Relaxed crystal structures

VI3 (Cmcm), relaxed in r2SCAN+rVV10:
{"group": "Cmcm", "cell": {"a": 11.454, "b": 13.725, "c": 3.651}, "sites": [["V", "4c", 0, 0.2053, 0.25], ["I", "4c", 0, 0.6391, 0.25], ["I", "8g", 0.1625, 0.8651, 0.25]]}

CrVF4 (C2/m), relaxed in r2SCAN+rVV10:
{"group": "C2/m", "cell": {"a": 6.861, "b": 6.547, "c": 3.343, "beta": 94.84}, "sites": [["Cr", "2a", 0, 0, 0], ["V", "2d", 0, 0.5, 0.5], ["F", "4g", 0, 0.3049, 0], ["F", "4i", 0.2012, 0, 0.4566]]}

MnVOF3 (Amm2), relaxed in r2SCAN+rVV10:
{"group": "Amm2", "cell": {"a": 3.124, "b": 6.836, "c": 6.632}, "sites": [["Mn", "2a", 0, 0, 0], ["V", "2b", 0.5, 0, 0.4637], ["O", "2a", 0, 0, 0.3003], ["F", "2a", 0, 0, 0.6795], ["F", "4e", 0.5, 0.2121, 0.9852]]}

NiMn2VO6 (P1), relaxed in r2SCAN+rVV10:
{"group": "P1", "cell": {"a": 5.304, "b": 5.414, "c": 5.324, "alpha": 54.67, "beta": 55.44, "gamma": 56.32}, "sites": [["V", "1a", 0.14, 0.14, 0.14], ["Mn", "1a", 0.3412, 0.347, 0.3407], ["Mn", "1a", 0.6448, 0.6461, 0.6382], ["Ni", "1a", 0.8469, 0.8509, 0.8457], ["O", "1a", 0.9542, 0.2513, 0.5283], ["O", "1a", 0.5372, 0.9436, 0.2526], ["O", "1a", 0.2552, 0.5425, 0.9337], ["O", "1a", 0.4181, 0.074, 0.7484], ["O", "1a", 0.0436, 0.7547, 0.4209], ["O", "1a", 0.74, 0.4354, 0.0525]]}

Mn2PtVO6 (R3), relaxed in r2SCAN+rVV10:
{"group": "R3", "cell": {"a": 5.144, "c": 14.04}, "sites": [["V", "3a", 0, 0, 0.148], ["Mn", "3a", 0, 0, 0.3526], ["Mn", "3a", 0, 0, 0.6292], ["Pt", "3a", 0, 0, 0.8351], ["O", "9b", 0.3035, 0.0121, 0.2397], ["O", "9b", 0.6746, 0.9788, 0.7479]]}

NiCoV2O6 (P1), relaxed in r2SCAN+rVV10:
{"group": "P1", "cell": {"a": 5.369, "b": 5.451, "c": 5.395, "alpha": 54.15, "beta": 54.74, "gamma": 53.51}, "sites": [["V", "1a", 0.168, 0.13, 0.146], ["Co", "1a", 0.3701, 0.3457, 0.3417], ["Ni", "1a", 0.6602, 0.6413, 0.6451], ["V", "1a", 0.865, 0.8556, 0.8346], ["O", "1a", 0.578, 0.9264, 0.2291], ["O", "1a", 0.9509, 0.2151, 0.5711], ["O", "1a", 0.2518, 0.5459, 0.9409], ["O", "1a", 0.4532, 0.0404, 0.7591], ["O", "1a", 0.0787, 0.7527, 0.4301], ["O", "1a", 0.7952, 0.4226, 0.0494]]}

NiMn2VO6 (P1), relaxed in r2SCAN+rVV10:
{"group": "P1", "cell": {"a": 5.368, "b": 5.377, "c": 5.412, "alpha": 54.37, "beta": 54.77, "gamma": 54.63}, "sites": [["V", "1a", 0.168, 0.128, 0.146], ["Ni", "1a", 0.3615, 0.3394, 0.3432], ["Mn", "1a", 0.6522, 0.6277, 0.6388], ["Mn", "1a", 0.8509, 0.8331, 0.8418], ["O", "1a", 0.5809, 0.936, 0.2137], ["O", "1a", 0.9562, 0.2088, 0.5625], ["O", "1a", 0.229, 0.5492, 0.9481], ["O", "1a", 0.4548, 0.0461, 0.7533], ["O", "1a", 0.0703, 0.7545, 0.4367], ["O", "1a", 0.7727, 0.4379, 0.043]]}

NiMn2VO6 (P1), relaxed in r2SCAN+U+rVV10:
{"group": "P1", "cell": {"a": 5.408, "b": 5.417, "c": 5.458, "alpha": 54.23, "beta": 54.94, "gamma": 54.73}, "sites": [["V", "1a", 0.168, 0.128, 0.146], ["Ni", "1a", 0.3626, 0.3413, 0.3436], ["Mn", "1a", 0.6465, 0.6225, 0.6346], ["Mn", "1a", 0.8493, 0.8323, 0.8392], ["O", "1a", 0.5797, 0.9443, 0.2004], ["O", "1a", 0.9663, 0.1989, 0.5597], ["O", "1a", 0.2177, 0.5476, 0.9571], ["O", "1a", 0.4539, 0.0512, 0.7549], ["O", "1a", 0.0702, 0.7606, 0.4341], ["O", "1a", 0.7745, 0.4386, 0.0411]]}

Mn3VO3F3 (R3), relaxed in r2SCAN+rVV10:
{"group": "R3", "cell": {"a": 5.368, "c": 14.006}, "sites": [["V", "3a", 0, 0, 0.159], ["Mn", "3a", 0, 0, 0.3474], ["Mn", "3a", 0, 0, 0.62], ["Mn", "3a", 0, 0, 0.8706], ["O", "9b", 0.2895, 0.9947, 0.2398], ["F", "9b", 0.6726, 0.9713, 0.7441]]}
